Relaxed structures: P4/nmm BiOF(001) on I4/mmm Li2CN2(101)

5 cells of BiOF(001) on 4 of Li2CN2(101), with [100] along [010]; the film is strained by +1.4% and −2.5% in the plane and +0.9% along its normal. The learned potential PET-MAD placed the film on the substrate, for up to three pairs of terminations. DFT then relaxed up to 6 Å on each side of the interface, with the rest of the substrate held and the rest of the film rigid, and the same atoms of each slab alone.

The interface (30 Bi, 24 C, 30 F, 48 Li, 48 N and 30 O atoms), relaxed in r2SCAN+rVV10:
210
Lattice="3.6352 0 0 0 18.9072 0 0 0 50.4" pbc="T T F"
Li 1.818 4.276 6.767
Li 0 9.003 6.767
Li 1.818 13.73 6.767
Li 0 18.457 6.767
N 0.003 3.525 7.059
N 1.82 8.252 7.059
N 0.003 12.978 7.059
N 1.82 17.705 7.059
C 0.001 2.38 7.486
C 1.819 7.107 7.486
C 0.001 11.834 7.486
C 1.819 16.561 7.486
N 0 1.228 7.92
N 1.818 5.955 7.92
N 0 10.682 7.92
N 1.818 15.409 7.92
Li 1.819 0.399 8.321
Li 0.001 5.126 8.321
Li 1.819 9.853 8.321
Li 0.001 14.58 8.321
Li 3.632 1.141 9.982
Li 1.815 5.868 9.982
Li 3.632 10.595 9.982
Li 1.815 15.321 9.982
N 1.816 0.27 10.373
N 3.634 4.996 10.373
N 1.816 9.723 10.373
N 3.634 14.45 10.373
C 3.634 3.862 10.834
C 1.817 8.589 10.834
C 3.634 13.316 10.834
C 1.817 18.043 10.834
N 0 2.727 11.294
N 1.818 7.453 11.294
N 0 12.18 11.294
N 1.818 16.907 11.294
Li 1.818 1.848 11.66
Li 0 6.575 11.66
Li 1.818 11.302 11.66
Li 0 16.029 11.66
Li 0 2.547 13.338
Li 1.818 7.274 13.338
Li 0 12.001 13.338
Li 1.818 16.727 13.338
N 1.818 1.669 13.704
N 0 6.396 13.704
N 1.818 11.123 13.704
N 0 15.849 13.704
C 1.818 0.533 14.177
C 0 5.26 14.177
C 1.818 9.987 14.177
C 0 14.714 14.177
N 0 4.124 14.65
N 1.818 8.851 14.65
N 0 13.578 14.65
N 1.818 18.305 14.65
Li 1.818 3.246 15.016
Li 0 7.973 15.016
Li 1.818 12.7 15.016
Li 0 17.427 15.016
Li 0 3.945 16.694
Li 1.818 8.672 16.694
Li 0 13.399 16.694
Li 1.818 18.125 16.694
N 1.818 3.067 17.06
N 0 7.794 17.06
N 1.818 12.52 17.06
N 0 17.247 17.06
C 1.818 1.931 17.533
C 0 6.658 17.533
C 1.818 11.385 17.533
C 0 16.111 17.533
N 1.818 0.795 18.006
N 0 5.522 18.006
N 1.818 10.249 18.006
N 0 14.976 18.006
Li 1.818 4.644 18.372
Li 0 9.371 18.372
Li 1.818 14.098 18.372
Li 0 18.824 18.372
Li 1.818 0.616 20.05
Li 0 5.343 20.05
Li 1.818 10.07 20.05
Li 0 14.796 20.05
N 1.838 4.47 20.414
N 3.618 9.225 20.394
N 1.834 13.933 20.424
N 3.615 18.615 20.451
C 0.044 8.084 20.839
C 1.778 3.335 20.881
C 1.785 12.795 20.88
C 0.028 17.484 20.931
N 0.106 6.945 21.287
N 1.735 11.656 21.337
N 1.717 2.202 21.35
N 0.076 16.351 21.406
Li 1.918 6.09 21.655
Li 3.553 10.793 21.685
Li 3.536 1.323 21.754
Li 1.901 15.48 21.8
Li 0.2 6.873 23.323
Li 1.626 2.194 23.414
Li 1.648 11.469 23.361
Li 0.18 16.171 23.473
N 2.027 6.012 23.666
N 3.471 10.558 23.697
N 3.436 1.357 23.86
N 1.986 15.311 23.976
C 0.095 0.183 24.113
C 1.748 4.92 24.158
C 0.087 9.48 24.227
C 1.745 14.166 24.36
N 0.387 17.93 24.358
N 1.469 3.837 24.66
N 1.506 13.012 24.729
N 0.335 8.396 24.759
Li 2.179 17.32 24.95
Li 3.313 3.003 25.036
Li 2.164 7.463 25.034
Li 3.32 12.092 25.018
F 2.56 6.727 26.725
F 2.954 11.144 26.694
F 2.598 17.849 26.82
F 2.981 2.799 26.851
F 2.858 14.381 27.069
Bi 1.045 4.904 27.613
Bi 1.173 12.604 27.649
Bi 1.025 1.111 27.683
Bi 0.995 8.707 27.665
Bi 0.983 16.247 27.759
O 1.036 2.994 28.908
O 2.826 4.89 28.917
O 0.982 6.8 28.866
O 2.832 8.696 28.926
O 1.057 10.6 28.911
O 2.837 1.112 28.974
O 0.983 18.148 28.983
O 2.886 12.517 29.103
O 1.039 14.415 29.106
O 2.809 16.273 29.101
Bi 2.851 3.018 30.242
Bi 2.821 6.81 30.244
Bi 2.877 10.654 30.25
Bi 2.86 14.376 30.347
Bi 2.812 18.146 30.329
F 1.011 1.223 31.129
F 0.988 4.923 31.072
F 0.999 8.477 31.088
F 1.047 12.319 31.2
F 0.983 16.426 31.215
F 2.835 3.017 33.048
F 2.835 6.798 33.048
F 2.835 10.58 33.048
F 2.835 14.361 33.048
F 2.835 18.142 33.048
Bi 1.016 1.128 33.903
Bi 1.016 4.91 33.903
Bi 1.016 8.691 33.903
Bi 1.016 12.472 33.903
Bi 1.016 16.254 33.903
O 2.834 1.127 35.231
O 1.016 3.018 35.191
O 2.834 4.908 35.231
O 1.016 6.8 35.191
O 2.834 8.69 35.231
O 1.016 10.581 35.191
O 2.834 12.471 35.231
O 1.016 14.363 35.191
O 2.834 16.252 35.231
O 1.016 18.144 35.191
Bi 2.832 3.017 36.519
Bi 2.832 6.799 36.519
Bi 2.832 10.58 36.519
Bi 2.832 14.362 36.519
Bi 2.832 18.143 36.519
F 1.017 1.126 37.371
F 1.017 4.907 37.371
F 1.017 8.689 37.371
F 1.017 12.47 37.371
F 1.017 16.252 37.371
F 2.841 3.101 39.267
F 2.841 6.882 39.267
F 2.841 10.664 39.267
F 2.841 14.445 39.267
F 2.841 18.226 39.267
Bi 1.009 1.022 40.145
Bi 1.009 4.804 40.145
Bi 1.009 8.585 40.145
Bi 1.009 12.367 40.145
Bi 1.009 16.148 40.145
O 1.01 2.973 41.417
O 1.01 6.754 41.417
O 1.01 10.536 41.417
O 1.01 14.317 41.417
O 1.01 18.099 41.417
O 2.83 1.078 41.471
O 2.83 4.86 41.471
O 2.83 8.641 41.471
O 2.83 12.422 41.471
O 2.83 16.204 41.471
Bi 2.82 2.849 42.76
Bi 2.82 6.63 42.76
Bi 2.82 10.411 42.76
Bi 2.82 14.193 42.76
Bi 2.82 17.974 42.76
F 1.023 1.354 43.593
F 1.023 5.136 43.593
F 1.023 8.917 43.593
F 1.023 12.698 43.593
F 1.023 16.48 43.593

The strained slab of P4/nmm BiOF(001) alone (30 Bi, 30 F and 30 O atoms), relaxed in r2SCAN+rVV10:
90
Lattice="3.6352 0 0 0 18.9072 0 0 0 30.24" pbc="T T F"
F 2.836 2.817 6.77
F 2.836 6.599 6.77
F 2.837 10.38 6.769
F 2.837 14.162 6.769
F 2.837 17.944 6.77
Bi 1.016 1.295 7.582
Bi 1.016 5.077 7.582
Bi 1.016 8.857 7.581
Bi 1.016 12.639 7.581
Bi 1.017 16.421 7.582
O 2.834 1.175 8.914
O 1.017 3.071 8.864
O 2.834 4.957 8.913
O 1.017 6.853 8.863
O 2.835 8.738 8.912
O 1.017 10.633 8.863
O 2.835 12.52 8.914
O 1.017 14.415 8.864
O 2.835 16.301 8.913
O 1.017 18.196 8.865
Bi 2.835 3.128 10.191
Bi 2.834 6.91 10.191
Bi 2.835 10.69 10.19
Bi 2.835 14.473 10.191
Bi 2.835 18.254 10.192
F 1.019 1.041 11.05
F 1.019 4.821 11.053
F 1.018 8.604 11.052
F 1.019 12.385 11.051
F 1.019 16.166 11.051
F 2.843 3.013 12.962
F 2.843 6.795 12.962
F 2.843 10.576 12.962
F 2.843 14.358 12.962
F 2.843 18.139 12.962
Bi 1.024 1.125 13.817
Bi 1.024 4.906 13.817
Bi 1.024 8.688 13.817
Bi 1.024 12.469 13.817
Bi 1.024 16.25 13.817
O 2.842 1.123 15.145
O 1.024 3.015 15.105
O 2.842 4.905 15.145
O 1.024 6.796 15.105
O 2.842 8.686 15.145
O 1.024 10.578 15.105
O 2.842 12.468 15.145
O 1.024 14.359 15.105
O 2.842 16.249 15.145
O 1.024 18.141 15.105
Bi 2.84 3.014 16.433
Bi 2.84 6.795 16.433
Bi 2.84 10.577 16.433
Bi 2.84 14.358 16.433
Bi 2.84 18.14 16.433
F 1.025 1.123 17.285
F 1.025 4.904 17.285
F 1.025 8.685 17.285
F 1.025 12.467 17.285
F 1.025 16.248 17.285
F 2.849 3.097 19.182
F 2.849 6.879 19.182
F 2.849 10.66 19.182
F 2.849 14.441 19.182
F 2.849 18.223 19.182
Bi 1.017 1.019 20.059
Bi 1.017 4.8 20.059
Bi 1.017 8.582 20.059
Bi 1.017 12.363 20.059
Bi 1.017 16.145 20.059
O 1.018 2.97 21.331
O 1.018 6.751 21.331
O 1.018 10.532 21.331
O 1.018 14.314 21.331
O 1.018 18.095 21.331
O 2.838 1.075 21.386
O 2.838 4.856 21.386
O 2.838 8.638 21.386
O 2.838 12.419 21.386
O 2.838 16.201 21.386
Bi 2.828 2.845 22.674
Bi 2.828 6.627 22.674
Bi 2.828 10.408 22.674
Bi 2.828 14.189 22.674
Bi 2.828 17.971 22.674
F 1.031 1.351 23.507
F 1.031 5.132 23.507
F 1.031 8.914 23.507
F 1.031 12.695 23.507
F 1.031 16.477 23.507
